Relaxed surfaces of Ti12AlSi3C8 (P63/mmc)

Miller indices refer to the conventional cell with roughly a = 6.2 Å, c = 17.9 Å. A slab's termination, or an adsorbate's site, needn't be the most stable one. Unless it was free, the lattice is the bulk crystal's, which may come from another functional.

A (20-21) slab (8 Al, 64 C, 24 Si and 96 Ti atoms), relaxed in r2SCAN with the first 112 atoms held:
192
Lattice="6.1352 0 0 3.0676 36.1798 0 0 0 29.416" pbc="T T F"
Ti 3.068 19.001 11.57
Ti 6.135 19.049 11.567
Ti 3.068 9.939 12.005
Ti 6.135 9.894 11.988
Ti 4.61 27.982 12.003
Ti 7.66 27.982 12.003
Ti 1.534 16.529 12.088
Ti 4.601 16.529 12.088
Ti 3.068 34.619 12.088
Ti 6.135 34.619 12.088
Ti 1.543 5.077 12.173
Ti 4.592 5.077 12.173
Ti 6.135 23.12 12.171
Ti 3.068 23.164 12.188
Ti 3.068 14.01 12.609
Ti 6.135 14.057 12.606
Ti 4.61 32.145 12.621
Ti 7.66 32.145 12.621
Si 3.068 2.872 12.691
Al 6.135 2.864 12.745
C 1.538 8.694 12.712
C 4.597 8.694 12.712
C 3.068 26.783 12.72
C 6.135 26.768 12.713
Si 4.554 20.95 12.772
Si 7.716 20.95 12.772
C 6.135 17.675 13.148
C 3.068 17.658 13.151
C 4.606 35.763 13.156
C 7.664 35.763 13.156
Ti 3.068 7.289 13.402
Ti 6.135 7.289 13.402
Ti 4.601 25.379 13.402
Ti 7.669 25.379 13.402
C 1.538 14.995 13.648
C 4.597 14.995 13.648
C 3.068 33.084 13.656
C 6.135 33.101 13.653
Si 4.649 29.808 14.032
Si 7.622 29.808 14.032
C 1.538 5.884 14.091
C 4.597 5.884 14.091
Si 3.068 11.706 14.113
Al 6.135 11.714 14.059
C 3.068 23.991 14.091
C 6.135 23.975 14.083
Ti 6.135 0.521 14.198
Ti 3.068 0.569 14.194
Ti 4.592 18.613 14.183
Ti 7.678 18.613 14.183
Ti 1.543 9.502 14.631
Ti 4.592 9.502 14.631
Ti 3.068 27.638 14.632
Ti 6.135 27.594 14.615
Ti 3.068 16.139 14.716
Ti 6.135 16.139 14.716
Ti 4.601 34.229 14.716
Ti 7.669 34.229 14.716
Ti 3.068 4.64 14.799
Ti 6.135 4.684 14.816
Ti 4.592 22.776 14.801
Ti 7.678 22.776 14.801
Ti 1.543 13.665 15.249
Ti 4.592 13.665 15.249
Ti 3.068 31.71 15.237
Ti 6.135 31.757 15.233
C 3.068 8.288 15.341
C 6.135 8.303 15.348
Si 3.068 20.572 15.319
C 4.597 26.394 15.34
C 7.674 26.394 15.34
Si 1.487 2.47 15.4
Si 4.649 2.47 15.4
Al 6.135 20.564 15.373
C 1.538 17.283 15.784
C 4.597 17.283 15.784
C 3.068 35.358 15.778
C 6.135 35.374 15.776
Ti 1.534 6.899 16.03
Ti 4.601 6.899 16.03
Ti 3.068 24.989 16.03
Ti 6.135 24.989 16.03
C 3.068 14.621 16.281
C 6.135 14.604 16.284
C 4.597 32.695 16.276
C 7.674 32.695 16.276
C 3.068 5.495 16.711
C 6.135 5.511 16.719
Si 1.581 11.328 16.66
Si 4.554 11.328 16.66
C 4.597 23.584 16.719
C 7.674 23.584 16.719
Si 3.068 29.406 16.74
Al 6.135 29.414 16.687
Ti 1.525 0.133 16.81
Ti 4.61 0.133 16.81
Ti 6.135 18.221 16.826
Ti 3.068 18.268 16.822
Ti 3.068 9.114 17.243
Ti 6.135 9.158 17.26
Ti 1.534 15.749 17.344
Ti 4.601 15.749 17.344
Ti 4.592 27.202 17.259
Ti 7.678 27.202 17.259
Ti 3.068 33.839 17.344
Ti 6.135 33.839 17.344
Ti 1.525 4.296 17.428
Ti 4.61 4.296 17.428
Ti 3.068 22.34 17.427
Ti 6.135 22.384 17.444
Ti 4.592 31.365 17.877
Ti 7.678 31.365 17.877
Ti 3.068 14.939 7.548
Ti 6.135 14.742 7.672
C 1.525 15.873 8.346
C 4.611 15.873 8.346
Al 3.068 12.427 8.652
Si 6.135 12.401 9.029
Si 4.465 30.506 9.195
Si 7.805 30.506 9.195
Ti 1.53 10.247 9.478
Ti 4.606 10.247 9.478
Ti 3.067 28.278 9.491
Ti 3.068 16.908 9.591
Ti 6.136 16.912 9.564
Ti 6.135 28.411 9.556
C 3.068 9.022 10.04
C 6.135 9.009 10.019
Ti 1.53 14.421 10.009
Ti 4.606 14.421 10.01
C 4.618 27.08 10.035
C 7.652 27.08 10.035
Ti 6.136 32.413 10.133
Ti 3.068 32.555 10.104
C 4.604 18.111 10.508
C 7.666 18.111 10.508
Ti 1.537 7.683 10.871
Ti 4.598 7.683 10.871
Ti 3.068 25.753 10.879
Ti 6.135 25.76 10.859
C 3.068 15.409 11.04
C 6.135 15.424 11.034
C 4.617 33.571 10.957
C 7.654 33.571 10.956
C 3.068 6.265 11.427
C 6.135 6.256 11.421
Si 1.49 12.112 11.397
Si 4.645 12.112 11.397
C 4.603 24.324 11.43
C 7.667 24.323 11.43
Al 3.068 30.182 11.495
Si 6.135 30.17 11.577
Si 6.136 2.103 17.857
Al 3.067 2.082 18.034
C 1.531 7.944 18.01
C 4.604 7.944 18.01
Si 4.656 20.175 18.013
Si 7.614 20.175 18.013
C 3.068 26.024 18
C 6.135 26.035 18.002
C 4.591 34.957 18.388
C 7.679 34.957 18.388
Ti 3.068 6.523 18.549
C 3.068 16.805 18.467
C 6.135 16.778 18.475
Ti 6.135 6.514 18.573
Ti 4.598 24.604 18.559
Ti 7.673 24.604 18.559
C 3.068 32.289 18.938
C 6.135 32.279 18.934
Ti 1.52 17.851 19.319
Ti 4.615 17.851 19.319
C 1.514 5.166 19.407
C 4.621 5.166 19.407
C 3.068 23.281 19.386
C 6.135 23.307 19.404
Ti 6.135 35.91 19.397
Ti 3.068 36.047 19.392
Ti 6.135 3.851 19.906
Ti 4.616 22.051 19.921
Ti 7.655 22.051 19.922
Ti 4.594 33.495 19.867
Ti 7.676 33.495 19.867
Ti 3.068 4.003 19.99
Si 6.135 19.856 20.267
Al 3.068 19.834 20.423
Si 1.718 1.772 20.537
Si 4.417 1.772 20.537
C 6.135 34.543 21.093
C 3.068 34.597 21.077
Ti 4.61 35.627 21.791
Ti 7.661 35.627 21.791
